Relaxed point defects in Ru2Ge3 (P-4c2)

Each is one defect in a periodic cell, named by the atoms that it adds and removes. Nearby atoms may have rearranged, and its site needn't be the most stable one. Unless it was free, the lattice is the bulk crystal's, which may come from another functional.

One Ru vacancy (Ge48Ru31, charge +2), relaxed in r2SCAN:
79
Lattice="-11.472 0 0 0 -11.472 0 -5.736 -5.736 9.2777" pbc="T T T"
Ru -8.62 -8.603 0.003
Ru -8.592 -2.883 -0.001
Ge -9.908 -6.608 0.718
Ge -4.182 -6.598 0.711
Ge -7.279 -4.878 0.705
Ge -1.562 -4.863 0.725
Ge -7.319 -10.585 0.783
Ge -4.148 -0.892 0.78
Ge -1.775 -10.549 1.036
Ge -9.7 -0.918 1.039
Ru -5.755 -8.605 1.097
Ru -5.718 -2.88 1.101
Ru -11.522 -8.694 1.201
Ru -11.423 -2.792 1.196
Ge -1.94 -7.512 2.229
Ge -9.528 -3.967 2.224
Ru -5.73 -11.467 2.335
Ge -9.554 -9.556 2.315
Ge -7.594 -7.595 2.316
Ru -11.466 -5.732 2.296
Ru -5.731 -5.733 2.315
Ge -3.873 -3.874 2.316
Ge -1.905 -1.907 2.314
Ge -3.964 -9.53 2.406
Ge -7.51 -1.941 2.4
Ru -8.692 -11.524 3.429
Ru -2.79 -11.426 3.435
Ru -8.604 -5.756 3.534
Ru -2.877 -5.72 3.529
Ge -10.546 -13.249 3.595
Ge -12.389 -9.701 3.591
Ge -4.862 -13.035 3.907
Ge -6.606 -9.909 3.913
Ge -10.582 -7.32 3.85
Ge -4.877 -7.28 3.927
Ge -6.596 -4.184 3.92
Ge -12.362 -4.149 3.851
Ru -14.332 -14.308 4.632
Ru -8.581 -14.34 4.648
Ru -8.601 -8.623 4.628
Ru -2.882 -8.593 4.631
Ge -12.983 -12.306 5.311
Ge -9.979 -10.636 5.297
Ge -13.083 -6.624 5.421
Ge -9.885 -4.847 5.403
Ge -7.447 -12.324 5.5
Ge -4.04 -10.611 5.489
Ge -7.381 -6.635 5.486
Ge -4.104 -4.834 5.473
Ru -11.474 -14.31 5.708
Ru -11.463 -8.63 5.715
Ru -5.733 -14.324 5.801
Ru -5.728 -8.622 5.808
Ge -15.304 -13.367 6.95
Ge -9.614 -13.338 6.936
Ru -11.475 -11.475 6.947
Ge -13.32 -9.596 6.942
Ge -9.604 -7.589 6.946
Ge -7.6 -15.352 6.973
Ge -13.323 -15.342 6.962
Ru -5.74 -11.477 6.954
Ge -7.63 -9.569 6.958
Ge -15.33 -7.586 6.966
Ru -11.475 -5.74 6.954
Ru -5.737 -5.74 6.962
Ru -14.356 -11.466 8.1
Ru -8.586 -11.47 8.108
Ru -14.364 -5.729 8.192
Ru -8.573 -5.741 8.2
Ge -6.587 -13.184 8.408
Ge -12.369 -13.119 8.424
Ge -16.345 -9.779 8.419
Ge -10.568 -9.842 8.434
Ge -10.582 -15.623 8.506
Ge -12.357 -7.349 8.487
Ge -16.369 -15.716 8.611
Ge -6.568 -7.25 8.597
Ru -8.603 -14.32 9.26
Ru -8.57 -8.598 9.275

One Ru vacancy (Ge48Ru31, charge -2), relaxed in r2SCAN:
79
Lattice="-11.472 0 0 0 -11.472 0 -5.736 -5.736 9.2777" pbc="T T T"
Ru -2.858 -8.586 -0.001
Ru -8.597 -2.852 0.025
Ru -2.861 -2.873 0.014
Ge -4.347 -6.588 0.54
Ge -7.267 -4.881 0.718
Ge -9.902 -0.85 0.74
Ge -1.569 -10.599 0.762
Ge -9.824 -6.721 0.785
Ge -1.628 -4.889 0.785
Ge -7.505 -10.372 0.869
Ge -4.067 -0.864 0.864
Ru -5.736 -2.86 1.146
Ru -11.475 -8.612 1.197
Ru -5.721 -8.569 1.158
Ru -11.465 -2.87 1.16
Ge -1.94 -7.538 2.237
Ru -11.468 -11.463 2.327
Ru -5.765 -11.444 2.314
Ge -9.51 -9.61 2.288
Ge -3.86 -9.584 2.327
Ru -11.456 -5.747 2.296
Ru -5.71 -5.716 2.317
Ge -9.548 -3.911 2.273
Ge -3.861 -3.909 2.306
Ge -1.879 -1.887 2.32
Ge -7.61 -1.829 2.319
Ge -7.545 -7.653 2.399
Ru -2.875 -11.469 3.474
Ru -8.611 -5.778 3.492
Ru -8.628 -11.496 3.598
Ru -2.855 -5.735 3.551
Ge -10.548 -13.197 3.724
Ge -12.33 -9.708 3.715
Ge -4.879 -13.079 3.835
Ge -10.601 -7.381 3.827
Ge -4.839 -7.386 3.805
Ge -6.576 -4.085 3.832
Ge -12.338 -4.175 3.853
Ge -6.624 -9.967 3.977
Ru -14.321 -14.318 4.618
Ru -14.325 -8.598 4.665
Ru -8.596 -8.614 4.684
Ru -8.546 -2.902 4.652
Ge -12.891 -12.33 5.243
Ge -9.984 -10.632 5.387
Ge -4.101 -10.588 5.433
Ge -7.309 -6.608 5.407
Ge -9.869 -4.87 5.416
Ge -13.129 -6.602 5.511
Ge -4.095 -4.863 5.471
Ge -7.482 -12.345 5.577
Ru -11.438 -14.35 5.679
Ru -5.692 -14.335 5.837
Ru -11.467 -8.619 5.795
Ru -5.729 -8.591 5.801
Ge -15.245 -13.183 6.759
Ge -9.588 -7.551 6.916
Ge -13.298 -15.253 7.001
Ge -7.606 -15.341 6.964
Ge -9.656 -13.38 7
Ru -11.5 -11.51 7.017
Ru -5.736 -11.461 6.965
Ge -13.349 -9.605 6.964
Ge -7.625 -9.577 6.962
Ge -15.318 -7.614 6.975
Ru -11.471 -5.732 6.985
Ru -5.738 -5.729 6.979
Ru -8.589 -11.475 8.105
Ru -14.358 -5.691 8.12
Ru -14.368 -11.457 8.162
Ru -8.594 -5.733 8.167
Ge -12.617 -13.29 8.414
Ge -10.618 -9.728 8.372
Ge -6.601 -7.406 8.446
Ge -16.267 -15.553 8.493
Ge -6.56 -13.145 8.459
Ge -10.611 -15.683 8.61
Ge -16.337 -9.91 8.558
Ge -12.363 -7.24 8.596

One Ru vacancy (Ge48Ru31, charge -4), relaxed in r2SCAN:
79
Lattice="-11.472 0 0 0 -11.472 0 -5.736 -5.736 9.2777" pbc="T T T"
Ge -4.344 -6.598 0.549
Ge -1.537 -10.603 0.703
Ge -7.279 -4.86 0.705
Ge -9.89 -0.863 0.731
Ge -7.563 -10.357 0.871
Ge -9.643 -6.881 0.857
Ge -1.746 -4.891 0.894
Ge -4.025 -0.864 0.883
Ru -5.741 -2.851 1.12
Ru -11.486 -8.645 1.156
Ru -5.745 -8.573 1.155
Ru -11.463 -2.874 1.156
Ru -11.425 -5.749 2.247
Ru -11.479 -11.474 2.304
Ru -5.774 -11.456 2.278
Ge -9.518 -9.617 2.269
Ge -3.859 -9.586 2.304
Ge -7.697 -7.577 2.255
Ge -1.907 -7.58 2.263
Ru -5.712 -5.703 2.293
Ge -9.549 -3.909 2.292
Ge -3.902 -3.871 2.341
Ge -1.864 -1.891 2.329
Ge -7.609 -1.835 2.323
Ru -2.887 -11.471 3.473
Ru -2.842 -5.731 3.509
Ru -8.628 -11.498 3.597
Ru -8.585 -5.708 3.59
Ge -10.554 -13.189 3.723
Ge -12.318 -9.725 3.711
Ge -4.862 -7.414 3.732
Ge -6.588 -4.102 3.847
Ge -4.881 -13.015 3.878
Ge -6.631 -9.897 3.873
Ge -10.581 -7.286 3.88
Ge -12.309 -4.237 3.88
Ru -2.858 -8.59 4.622
Ru -2.846 -2.855 4.592
Ru -8.546 -14.336 4.669
Ru -8.606 -8.601 4.666
Ge -12.927 -12.339 5.267
Ge -9.969 -10.617 5.382
Ge -7.284 -6.611 5.4
Ge -4.061 -10.568 5.491
Ge -4.089 -4.876 5.454
Ge -9.799 -4.848 5.505
Ge -7.468 -12.325 5.562
Ge -13.191 -6.608 5.552
Ru -11.439 -14.356 5.665
Ru -5.735 -8.584 5.736
Ru -5.685 -14.341 5.814
Ru -11.47 -8.61 5.763
Ge -15.259 -13.221 6.797
Ge -9.591 -7.576 6.918
Ge -7.588 -15.311 6.986
Ge -13.301 -15.239 7.008
Ge -9.655 -13.365 6.984
Ru -11.494 -11.507 6.998
Ru -5.742 -11.465 6.971
Ge -13.328 -9.567 6.976
Ge -7.584 -9.592 6.952
Ge -15.36 -7.671 6.997
Ru -11.476 -5.73 6.975
Ru -5.732 -5.735 6.977
Ru -8.594 -11.47 8.119
Ru -14.361 -11.447 8.118
Ru -14.359 -5.719 8.074
Ru -8.602 -5.733 8.147
Ge -12.612 -13.268 8.408
Ge -10.623 -9.735 8.372
Ge -6.58 -7.441 8.423
Ge -16.248 -15.558 8.471
Ge -6.569 -13.067 8.533
Ge -10.625 -15.689 8.612
Ge -12.362 -7.15 8.667
Ge -16.352 -10.133 8.768
Ru -8.607 -14.324 9.263
Ru -14.337 -8.59 9.271
Ru -8.594 -8.603 9.268

One Ru vacancy (Ge48Ru31, charge -1, atomic moments summing to 0.9 μB), relaxed in r2SCAN:
79
Lattice="-11.472 0 0 0 -11.472 0 -5.736 -5.736 9.2777" pbc="T T T"
Ru -8.597 -2.854 0.028
Ru -2.862 -2.874 0.014
Ge -4.342 -6.591 0.549
Ge -7.264 -4.884 0.715
Ge -9.913 -0.852 0.734
Ge -1.574 -10.601 0.763
Ge -9.819 -6.718 0.787
Ge -1.621 -4.889 0.78
Ge -7.483 -10.417 0.871
Ge -4.068 -0.864 0.863
Ru -11.469 -8.611 1.192
Ru -5.738 -8.582 1.155
Ru -11.467 -2.869 1.165
Ru -5.735 -2.864 1.151
Ge -1.938 -7.537 2.235
Ru -11.47 -11.462 2.331
Ru -5.755 -11.448 2.321
Ge -9.558 -9.607 2.322
Ge -3.863 -9.579 2.325
Ru -11.455 -5.746 2.3
Ru -5.714 -5.722 2.32
Ge -9.551 -3.915 2.269
Ge -3.857 -3.915 2.299
Ge -1.886 -1.888 2.319
Ge -7.615 -1.842 2.313
Ge -7.54 -7.64 2.417
Ru -2.876 -11.468 3.472
Ru -8.613 -5.767 3.504
Ru -2.856 -5.735 3.55
Ru -8.616 -11.483 3.562
Ge -10.556 -13.199 3.726
Ge -12.338 -9.716 3.726
Ge -4.877 -13.093 3.827
Ge -10.602 -7.369 3.836
Ge -4.838 -7.375 3.819
Ge -12.341 -4.162 3.848
Ge -6.584 -4.083 3.829
Ge -6.611 -9.954 3.973
Ru -14.322 -14.318 4.625
Ru -14.325 -8.595 4.667
Ru -8.597 -8.607 4.679
Ru -8.561 -2.888 4.651
Ge -12.893 -12.322 5.241
Ge -9.964 -10.626 5.389
Ge -4.103 -10.586 5.43
Ge -7.312 -6.601 5.416
Ge -9.869 -4.868 5.423
Ge -13.115 -6.603 5.494
Ge -4.108 -4.863 5.46
Ge -7.468 -12.343 5.562
Ru -11.448 -14.346 5.708
Ru -5.699 -14.335 5.832
Ru -11.467 -8.618 5.794
Ru -5.729 -8.588 5.808
Ge -15.259 -13.175 6.748
Ge -9.59 -7.556 6.922
Ge -13.306 -15.293 6.978
Ge -7.605 -15.339 6.967
Ge -9.643 -13.379 6.996
Ru -11.492 -11.506 7.009
Ru -5.734 -11.46 6.962
Ge -13.349 -9.604 6.965
Ge -7.624 -9.578 6.961
Ge -15.316 -7.612 6.978
Ru -11.475 -5.735 6.988
Ru -5.735 -5.729 6.983
Ru -8.589 -11.474 8.104
Ru -14.354 -5.69 8.127
Ru -14.359 -11.467 8.157
Ru -8.598 -5.734 8.163
Ge -12.583 -13.273 8.407
Ge -10.616 -9.732 8.375
Ge -6.603 -7.407 8.447
Ge -16.27 -15.554 8.496
Ge -6.563 -13.138 8.46
Ge -10.61 -15.682 8.604
Ge -16.334 -9.905 8.552
Ge -12.36 -7.252 8.594
Ru -8.596 -14.322 9.277

One Ru vacancy (Ge48Ru31, charge -3, atomic moments summing to 0.9 μB), relaxed in r2SCAN:
79
Lattice="-11.472 0 0 0 -11.472 0 -5.736 -5.736 9.2777" pbc="T T T"
Ru -8.602 -2.855 0
Ge -4.342 -6.595 0.546
Ge -1.538 -10.601 0.709
Ge -7.264 -4.862 0.697
Ge -9.898 -0.859 0.728
Ge -7.544 -10.365 0.867
Ge -9.683 -6.834 0.856
Ge -1.739 -4.89 0.886
Ge -4.028 -0.864 0.88
Ru -5.74 -2.854 1.123
Ru -11.482 -8.629 1.165
Ru -5.734 -8.574 1.155
Ru -11.463 -2.87 1.157
Ru -11.476 -11.467 2.306
Ru -5.771 -11.452 2.281
Ge -9.526 -9.605 2.287
Ge -3.852 -9.585 2.306
Ge -7.641 -7.606 2.292
Ge -1.916 -7.576 2.261
Ru -11.433 -5.745 2.256
Ru -5.713 -5.709 2.297
Ge -9.548 -3.896 2.29
Ge -3.898 -3.875 2.339
Ge -1.865 -1.89 2.329
Ge -7.606 -1.837 2.323
Ru -2.886 -11.47 3.472
Ru -8.602 -5.736 3.545
Ru -2.845 -5.732 3.515
Ru -8.626 -11.494 3.588
Ge -10.556 -13.183 3.725
Ge -12.321 -9.726 3.716
Ge -4.854 -7.405 3.751
Ge -6.587 -4.105 3.847
Ge -4.882 -13.024 3.87
Ge -6.627 -9.908 3.89
Ge -10.598 -7.302 3.879
Ge -12.315 -4.226 3.88
Ru -14.327 -8.593 4.631
Ru -2.847 -2.854 4.599
Ru -8.548 -14.348 4.658
Ru -8.606 -8.607 4.665
Ge -12.925 -12.333 5.267
Ge -9.964 -10.621 5.389
Ge -7.298 -6.614 5.402
Ge -4.077 -10.569 5.472
Ge -9.806 -4.854 5.49
Ge -4.091 -4.875 5.455
Ge -7.467 -12.332 5.559
Ge -13.188 -6.609 5.552
Ru -11.438 -14.35 5.669
Ru -5.733 -8.584 5.746
Ru -5.688 -14.341 5.813
Ru -11.472 -8.614 5.772
Ge -15.257 -13.215 6.782
Ge -9.591 -7.576 6.918
Ge -7.587 -15.31 6.986
Ge -13.301 -15.248 6.993
Ge -9.652 -13.37 6.987
Ru -11.495 -11.508 7.002
Ru -5.738 -11.464 6.968
Ge -13.338 -9.574 6.978
Ge -7.584 -9.589 6.958
Ge -15.358 -7.662 7.001
Ru -11.476 -5.731 6.975
Ru -5.736 -5.732 6.973
Ru -14.36 -11.458 8.132
Ru -8.594 -11.472 8.114
Ru -14.358 -5.708 8.083
Ru -8.599 -5.733 8.143
Ge -12.601 -13.283 8.4
Ge -10.621 -9.731 8.368
Ge -6.584 -7.433 8.426
Ge -16.256 -15.549 8.47
Ge -6.57 -13.065 8.531
Ge -10.621 -15.701 8.62
Ge -16.352 -10.106 8.745
Ge -12.362 -7.168 8.653
Ru -8.602 -14.325 9.264
Ru -8.594 -8.604 9.27

One Ru vacancy (Ge48Ru31, charge -5, atomic moments summing to 0.9 μB), relaxed in r2SCAN:
79
Lattice="-11.472 0 0 0 -11.472 0 -5.736 -5.736 9.2777" pbc="T T T"
Ge -4.348 -6.6 0.546
Ge -1.486 -10.595 0.659
Ge -7.284 -4.864 0.695
Ge -9.916 -0.854 0.689
Ge -7.558 -10.359 0.86
Ge -9.639 -6.873 0.865
Ge -1.752 -4.885 0.9
Ge -4.016 -0.86 0.888
Ru -11.466 -2.874 1.148
Ru -5.742 -2.853 1.114
Ru -11.487 -8.635 1.161
Ru -5.737 -8.576 1.16
Ru -11.471 -11.471 2.294
Ru -5.773 -11.451 2.27
Ge -9.52 -9.629 2.256
Ge -3.849 -9.596 2.306
Ge -7.698 -7.588 2.258
Ge -1.909 -7.588 2.271
Ru -11.428 -5.743 2.25
Ru -5.716 -5.707 2.285
Ge -9.556 -3.898 2.301
Ge -3.907 -3.864 2.346
Ge -1.857 -1.886 2.339
Ge -7.618 -1.827 2.309
Ru -2.887 -11.474 3.491
Ru -2.845 -5.735 3.504
Ru -8.625 -11.495 3.601
Ru -8.583 -5.711 3.588
Ge -10.574 -13.166 3.74
Ge -12.321 -9.734 3.712
Ge -4.864 -7.423 3.726
Ge -6.604 -4.088 3.817
Ge -4.879 -12.98 3.896
Ge -6.626 -9.899 3.876
Ge -10.583 -7.292 3.875
Ge -12.319 -4.229 3.881
Ru -2.861 -8.597 4.619
Ru -2.859 -2.864 4.586
Ru -8.576 -14.338 4.651
Ru -8.602 -8.599 4.67
Ge -13.001 -12.351 5.342
Ge -9.963 -10.617 5.389
Ge -7.274 -6.603 5.406
Ge -4.111 -4.87 5.434
Ge -7.441 -12.341 5.541
Ge -4.025 -10.593 5.541
Ge -9.806 -4.847 5.495
Ge -13.203 -6.606 5.559
Ru -11.449 -14.355 5.673
Ru -5.72 -14.334 5.744
Ru -5.734 -8.584 5.737
Ru -11.468 -8.612 5.764
Ge -9.584 -7.574 6.914
Ge -7.575 -15.308 6.982
Ge -13.314 -15.239 7.016
Ge -15.298 -13.371 6.954
Ge -9.646 -13.368 6.972
Ru -11.49 -11.51 7.003
Ru -5.744 -11.467 6.981
Ge -13.325 -9.559 6.978
Ge -7.579 -9.601 6.952
Ge -15.36 -7.669 6.99
Ru -11.467 -5.738 6.971
Ru -5.724 -5.717 6.99
Ru -8.601 -11.47 8.124
Ru -14.361 -11.45 8.101
Ru -14.333 -5.741 8.07
Ru -8.594 -5.731 8.147
Ge -16.157 -15.444 8.406
Ge -12.596 -13.269 8.415
Ge -10.621 -9.733 8.369
Ge -6.581 -7.441 8.415
Ge -10.621 -15.689 8.607
Ge -6.587 -13.035 8.564
Ge -12.354 -7.163 8.656
Ge -16.348 -10.131 8.765
Ru -8.606 -14.327 9.266
Ru -14.338 -8.592 9.27
Ru -8.594 -8.601 9.266

One Ge vacancy (Ge47Ru32, charge -2), relaxed in r2SCAN:
79
Lattice="-11.472 0 0 0 -11.472 0 -5.736 -5.736 9.2777" pbc="T T T"
Ru -8.607 -8.601 0.141
Ru -2.873 -8.589 0.103
Ru -8.595 -2.851 0.127
Ru -2.837 -2.856 0.059
Ge -4.452 -6.527 0.472
Ge -7.104 -10.635 0.628
Ge -1.394 -4.881 0.609
Ge -7.096 -4.823 0.619
Ge -1.495 -10.61 0.737
Ge -10.034 -6.582 0.658
Ge -4.327 -0.929 0.677
Ge -9.988 -0.847 0.745
Ru -11.482 -8.603 1.24
Ru -5.74 -8.603 1.261
Ru -11.465 -2.87 1.251
Ru -5.786 -2.845 1.388
Ge -3.791 -4.074 2.055
Ge -1.967 -7.469 2.215
Ge -1.965 -1.789 2.247
Ge -9.535 -9.683 2.299
Ge -3.784 -9.682 2.272
Ge -7.689 -7.467 2.252
Ge -9.523 -3.966 2.258
Ge -7.712 -1.708 2.271
Ru -11.479 -11.468 2.415
Ru -5.725 -11.452 2.424
Ru -11.468 -5.715 2.378
Ru -5.73 -5.737 2.37
Ru -2.857 -11.471 3.601
Ru -8.621 -5.726 3.633
Ru -2.87 -5.716 3.583
Ge -4.797 -13.308 3.686
Ru -8.638 -11.454 3.665
Ge -6.672 -3.95 3.715
Ge -10.557 -13.175 3.838
Ge -12.363 -9.711 3.783
Ge -6.667 -9.686 3.758
Ge -10.561 -7.462 3.763
Ge -4.827 -7.475 3.752
Ge -12.393 -3.955 3.754
Ru -14.34 -8.59 4.747
Ru -8.605 -8.582 4.746
Ru -14.324 -14.313 4.794
Ru -8.61 -14.339 4.78
Ge -7.142 -12.324 5.324
Ge -4.344 -10.611 5.267
Ge -12.927 -6.577 5.337
Ge -4.362 -4.862 5.251
Ge -12.941 -12.288 5.411
Ge -7.265 -6.6 5.416
Ge -10.005 -4.896 5.421
Ge -9.898 -10.57 5.572
Ru -11.485 -8.566 5.843
Ru -11.481 -14.313 5.945
Ru -5.739 -14.339 5.892
Ru -5.736 -8.599 5.882
Ge -13.45 -15.48 6.865
Ge -7.66 -15.447 6.909
Ge -9.492 -13.314 6.928
Ge -15.27 -13.244 6.912
Ge -13.384 -9.696 6.869
Ge -15.25 -7.489 6.891
Ru -5.7 -11.467 7.049
Ge -7.669 -9.615 6.989
Ru -5.734 -5.734 7.034
Ge -9.587 -7.659 7.058
Ru -11.501 -5.752 7.095
Ru -11.471 -11.467 7.157
Ru -14.3 -11.458 8.217
Ru -8.564 -11.501 8.17
Ru -8.617 -5.741 8.226
Ru -14.345 -5.732 8.252
Ge -16.284 -15.49 8.438
Ge -12.414 -13.319 8.356
Ge -6.653 -13.236 8.375
Ge -16.262 -9.688 8.38
Ge -12.25 -7.701 8.37
Ge -10.558 -15.49 8.451
Ge -6.623 -7.442 8.458

One Ge vacancy (Ge47Ru32, charge -4), loosely relaxed in r2SCAN:
79
Lattice="-11.472 0 0 0 -11.472 0 -5.736 -5.736 9.2777" pbc="T T T"
Ru -2.885 -8.592 0.009
Ru -2.852 -2.869 0.012
Ge -4.2 -6.579 0.7
Ge -1.655 -10.592 0.833
Ge -9.873 -6.657 0.753
Ge -7.383 -4.872 0.829
Ge -1.567 -4.871 0.759
Ge -4.079 -0.882 0.842
Ge -9.726 -0.851 0.965
Ge -7.661 -10.52 1.105
Ru -11.461 -2.885 1.142
Ru -5.727 -2.872 1.098
Ru -11.512 -8.564 1.229
Ru -5.757 -8.578 1.158
Ge -1.96 -7.538 2.246
Ru -11.507 -11.507 2.316
Ru -5.74 -11.449 2.309
Ge -3.905 -9.582 2.346
Ge -7.773 -7.774 2.319
Ru -11.449 -5.739 2.327
Ru -5.719 -5.718 2.318
Ge -9.585 -3.901 2.295
Ge -3.885 -3.881 2.321
Ge -1.852 -1.854 2.318
Ge -7.535 -1.96 2.392
Ru -8.565 -11.512 3.408
Ru -2.884 -11.461 3.492
Ge -10.52 -7.658 3.534
Ru -8.579 -5.756 3.478
Ru -2.872 -5.726 3.537
Ge -12.317 -9.729 3.675
Ge -10.594 -13.115 3.814
Ge -4.873 -7.378 3.811
Ge -12.352 -4.078 3.794
Ge -4.872 -13.03 3.885
Ge -6.657 -9.872 3.885
Ge -6.579 -4.204 3.94
Ru -2.87 -14.324 4.622
Ru -14.33 -8.591 4.65
Ru -8.591 -2.884 4.627
Ru -8.578 -8.564 4.723
Ge -10.028 -10.587 5.123
Ge -12.913 -6.627 5.285
Ge -9.943 -4.891 5.31
Ge -13.114 -12.327 5.441
Ge -7.322 -6.592 5.443
Ge -7.425 -12.318 5.46
Ge -4.078 -10.599 5.476
Ge -4.035 -4.852 5.547
Ru -11.463 -14.337 5.743
Ru -5.741 -14.309 5.774
Ru -11.457 -8.617 5.751
Ru -5.715 -8.595 5.806
Ge -9.606 -13.335 6.944
Ru -11.44 -11.47 6.909
Ge -7.652 -9.596 6.923
Ge -15.283 -7.569 6.931
Ge -9.593 -7.546 6.903
Ge -13.282 -15.328 7.014
Ge -7.596 -15.34 6.974
Ge -15.336 -13.392 6.994
Ru -5.739 -11.475 6.956
Ge -13.303 -9.544 6.984
Ru -11.464 -5.727 6.956
Ru -5.735 -5.702 7.007
Ru -14.33 -11.452 8.105
Ru -8.573 -11.477 8.139
Ru -14.353 -5.722 8.161
Ru -8.602 -5.726 8.17
Ge -16.335 -9.817 8.44
Ge -10.589 -9.774 8.371
Ge -6.582 -13.157 8.458
Ge -12.329 -13.056 8.476
Ge -6.591 -7.371 8.481
Ge -10.629 -15.683 8.609
Ge -12.363 -7.175 8.631
Ge -16.324 -15.776 8.805
Ru -14.301 -14.314 9.192
Ru -14.327 -8.595 9.262

One Ge vacancy (Ge47Ru32, charge -1, atomic moments summing to 0.9 μB), loosely relaxed in r2SCAN:
79
Lattice="-11.472 0 0 0 -11.472 0 -5.736 -5.736 9.2777" pbc="T T T"
Ru -8.606 -8.603 0.14
Ru -2.87 -8.59 0.098
Ru -2.839 -2.853 0.058
Ru -8.596 -2.847 0.127
Ge -4.447 -6.533 0.465
Ge -7.111 -10.63 0.637
Ge -1.39 -4.884 0.607
Ge -7.139 -4.839 0.638
Ge -1.495 -10.611 0.737
Ge -10.036 -6.586 0.663
Ge -4.326 -0.926 0.683
Ge -9.996 -0.846 0.74
Ru -11.482 -8.604 1.245
Ru -11.47 -2.869 1.247
Ru -5.738 -8.599 1.265
Ru -5.79 -2.871 1.378
Ge -3.776 -4.065 2.071
Ge -1.966 -7.47 2.214
Ge -1.963 -1.783 2.247
Ge -9.536 -9.691 2.293
Ge -3.783 -9.683 2.269
Ge -7.686 -7.477 2.254
Ge -9.529 -3.961 2.263
Ge -7.71 -1.704 2.264
Ru -11.479 -11.468 2.416
Ru -5.727 -11.459 2.422
Ru -11.467 -5.716 2.385
Ru -5.727 -5.726 2.356
Ru -2.858 -11.468 3.601
Ru -8.617 -5.725 3.629
Ru -2.869 -5.717 3.585
Ge -4.793 -13.298 3.694
Ru -8.635 -11.455 3.662
Ge -4.824 -7.472 3.747
Ge -6.677 -3.961 3.74
Ge -10.557 -13.173 3.836
Ge -12.362 -9.705 3.78
Ge -6.664 -9.689 3.759
Ge -10.557 -7.467 3.765
Ge -12.391 -3.953 3.754
Ru -14.337 -8.588 4.749
Ru -8.604 -8.583 4.747
Ru -14.323 -14.314 4.791
Ru -8.609 -14.339 4.773
Ge -7.146 -12.324 5.329
Ge -4.342 -10.61 5.268
Ge -12.921 -6.577 5.334
Ge -4.352 -4.866 5.261
Ge -12.933 -12.29 5.403
Ge -7.262 -6.6 5.415
Ge -10.007 -4.895 5.416
Ge -9.9 -10.574 5.566
Ru -11.477 -14.313 5.941
Ru -5.738 -14.342 5.89
Ru -11.483 -8.569 5.858
Ru -5.735 -8.598 5.883
Ge -13.445 -15.477 6.864
Ge -7.659 -15.439 6.917
Ge -9.492 -13.31 6.925
Ge -15.27 -13.245 6.907
Ge -13.388 -9.704 6.862
Ge -15.252 -7.491 6.893
Ru -5.7 -11.471 7.048
Ge -7.669 -9.62 6.982
Ru -5.734 -5.734 7.036
Ge -9.583 -7.652 7.055
Ru -11.5 -5.747 7.094
Ru -11.472 -11.466 7.158
Ru -14.309 -11.461 8.216
Ru -8.561 -11.5 8.167
Ru -8.618 -5.741 8.227
Ru -14.344 -5.732 8.252
Ge -16.283 -15.485 8.434
Ge -10.557 -15.482 8.449
Ge -12.418 -13.315 8.358
Ge -6.649 -13.233 8.381
Ge -16.262 -9.688 8.378
Ge -12.268 -7.684 8.368
Ge -6.623 -7.446 8.454

One Ge vacancy (Ge47Ru32, charge -3, atomic moments summing to 0.9 μB), relaxed in r2SCAN:
79
Lattice="-11.472 0 0 0 -11.472 0 -5.736 -5.736 9.2777" pbc="T T T"
Ru -2.873 -8.594 0.106
Ru -8.594 -2.85 0.135
Ru -2.828 -2.843 0.075
Ru -8.609 -8.602 0.165
Ge -4.513 -6.509 0.41
Ge -6.945 -4.822 0.473
Ge -7.104 -10.629 0.633
Ge -1.399 -4.879 0.622
Ge -1.478 -10.609 0.723
Ge -10.014 -6.58 0.696
Ge -4.326 -0.924 0.677
Ge -9.985 -0.845 0.753
Ru -11.483 -8.605 1.251
Ru -5.737 -8.6 1.265
Ru -11.46 -2.87 1.264
Ru -5.782 -2.847 1.381
Ge -3.788 -4.09 2.044
Ge -1.977 -7.458 2.204
Ge -7.679 -7.43 2.232
Ge -9.499 -3.981 2.244
Ge -9.531 -9.678 2.319
Ge -3.779 -9.687 2.267
Ge -1.968 -1.788 2.255
Ge -7.71 -1.706 2.272
Ru -11.482 -11.468 2.415
Ru -5.723 -11.452 2.424
Ru -11.472 -5.718 2.391
Ru -5.727 -5.733 2.372
Ru -2.858 -11.47 3.61
Ru -8.627 -5.73 3.644
Ru -2.872 -5.715 3.59
Ge -4.803 -13.306 3.691
Ru -8.644 -11.461 3.676
Ge -4.828 -7.486 3.74
Ge -6.687 -3.95 3.702
Ge -10.556 -13.195 3.816
Ge -12.362 -9.697 3.776
Ge -6.673 -9.684 3.755
Ge -10.56 -7.465 3.778
Ge -12.396 -3.956 3.755
Ru -14.327 -14.312 4.795
Ru -8.613 -14.34 4.788
Ru -14.346 -8.592 4.753
Ru -8.609 -8.593 4.758
Ge -4.395 -4.866 5.227
Ge -4.349 -10.609 5.271
Ge -12.925 -6.583 5.332
Ge -12.889 -12.293 5.377
Ge -7.166 -12.325 5.352
Ge -7.288 -6.601 5.441
Ge -10.013 -4.899 5.418
Ge -9.881 -10.582 5.615
Ru -11.486 -14.338 5.936
Ru -5.739 -14.338 5.897
Ru -11.49 -8.571 5.853
Ru -5.74 -8.596 5.883
Ge -13.46 -15.504 6.842
Ge -7.667 -15.429 6.925
Ge -9.505 -13.292 6.916
Ge -15.262 -13.209 6.884
Ge -13.393 -9.706 6.871
Ge -15.252 -7.488 6.897
Ge -7.672 -9.615 6.994
Ru -5.736 -5.731 7.04
Ru -5.707 -11.465 7.054
Ge -9.592 -7.673 7.081
Ru -11.501 -5.756 7.095
Ru -11.483 -11.464 7.187
Ru -14.319 -11.454 8.236
Ru -8.557 -11.498 8.172
Ru -8.615 -5.741 8.228
Ge -12.437 -13.35 8.323
Ru -14.347 -5.73 8.26
Ge -16.277 -15.469 8.423
Ge -10.558 -15.484 8.443
Ge -6.651 -13.229 8.393
Ge -16.256 -9.697 8.397
Ge -12.259 -7.698 8.366
Ge -6.613 -7.449 8.46
